Relaxed crystal structures

EuIBr (Pnma), relaxed in PBE:
{"group": "Pnma", "cell": {"a": 8.46, "b": 4.819, "c": 9.789}, "sites": [["Eu", "4c", 0.2263, 0.25, 0.1271], ["I", "4c", 0.4731, 0.25, 0.8334], ["Br", "4c", 0.3556, 0.25, 0.4349]]}

EuCl2 (Pnma), relaxed in PBE:
{"group": "Pnma", "cell": {"a": 7.53, "b": 4.575, "c": 9.076}, "sites": [["Eu", "4c", 0.2562, 0.25, 0.1056], ["Cl", "4c", 0.4859, 0.25, 0.8401], ["Cl", "4c", 0.3593, 0.25, 0.4205]]}

LiEuAs (Pnma), relaxed in PBE:
{"group": "Pnma", "cell": {"a": 7.413, "b": 4.429, "c": 7.988}, "sites": [["Eu", "4c", 0.0108, 0.25, 0.7027], ["Li", "4c", 0.157, 0.25, 0.071], ["As", "4c", 0.2732, 0.25, 0.4021]]}

LiEuSb (Pnma), relaxed in PBE:
{"group": "Pnma", "cell": {"a": 7.799, "b": 4.767, "c": 8.349}, "sites": [["Eu", "4c", 0.0041, 0.25, 0.7117], ["Li", "4c", 0.1663, 0.25, 0.0771], ["Sb", "4c", 0.2736, 0.25, 0.4075]]}

EuPdSb (Pnma), relaxed in PBE:
{"group": "Pnma", "cell": {"a": 7.609, "b": 4.721, "c": 8.012}, "sites": [["Eu", "4c", -0.0063, 0.25, 0.7032], ["Pd", "4c", 0.1874, 0.25, 0.0805], ["Sb", "4c", 0.3024, 0.25, 0.4074]]}

EuPdTe (P63/mmc), relaxed in PBE:
{"group": "P6_3/mmc", "cell": {"a": 4.643, "c": 8.246}, "sites": [["Eu", "2a", 0, 0, 0], ["Pd", "2c", "1/3", "2/3", 0.25], ["Te", "2d", "1/3", "2/3", 0.75]]}

Eu2Si (Pnma), relaxed in PBE:
{"group": "Pnma", "cell": {"a": 7.649, "b": 4.849, "c": 9.358}, "sites": [["Eu", "4c", 0.0266, 0.25, 0.6768], ["Eu", "4c", 0.1499, 0.25, 0.0749], ["Si", "4c", 0.2467, 0.25, 0.3892]]}

EuAuCl (Pnma), relaxed in PBE:
{"group": "Pnma", "cell": {"a": 8.391, "b": 4.35, "c": 8.62}, "sites": [["Eu", "4c", 0.2028, 0.25, 0.1585], ["Au", "4c", 0.4827, 0.25, 0.8885], ["Cl", "4c", 0.3639, 0.25, 0.444]]}

EuAsCl (Pnma), relaxed in PBE:
{"group": "Pnma", "cell": {"a": 7.653, "b": 3.9, "c": 10.418}, "sites": [["Eu", "4c", 0.2523, 0.25, 0.1798], ["Cl", "4c", 0.4566, 0.25, 0.8373], ["As", "4c", 0.4041, 0.25, 0.4681]]}

EuPdIn (Pnma), relaxed in PBE:
{"group": "Pnma", "cell": {"a": 7.453, "b": 4.515, "c": 8.596}, "sites": [["Eu", "4c", 0.0353, 0.25, 0.6802], ["In", "4c", 0.1463, 0.25, 0.0633], ["Pd", "4c", 0.2671, 0.25, 0.3764]]}

EuPdGa (Pnma), relaxed in PBE:
{"group": "Pnma", "cell": {"a": 7.274, "b": 4.539, "c": 7.785}, "sites": [["Eu", "4c", 0.0172, 0.25, 0.6917], ["Ga", "4c", 0.1687, 0.25, 0.0763], ["Pd", "4c", 0.2968, 0.25, 0.3994]]}

EuMnSi (Pnma), relaxed in PBE:
{"group": "Pnma", "cell": {"a": 7.37, "b": 4.295, "c": 7.212}, "sites": [["Eu", "4c", 0.0001, 0.25, 0.6751], ["Mn", "4c", 0.131, 0.25, 0.0603], ["Si", "4c", 0.3042, 0.25, 0.3895]]}
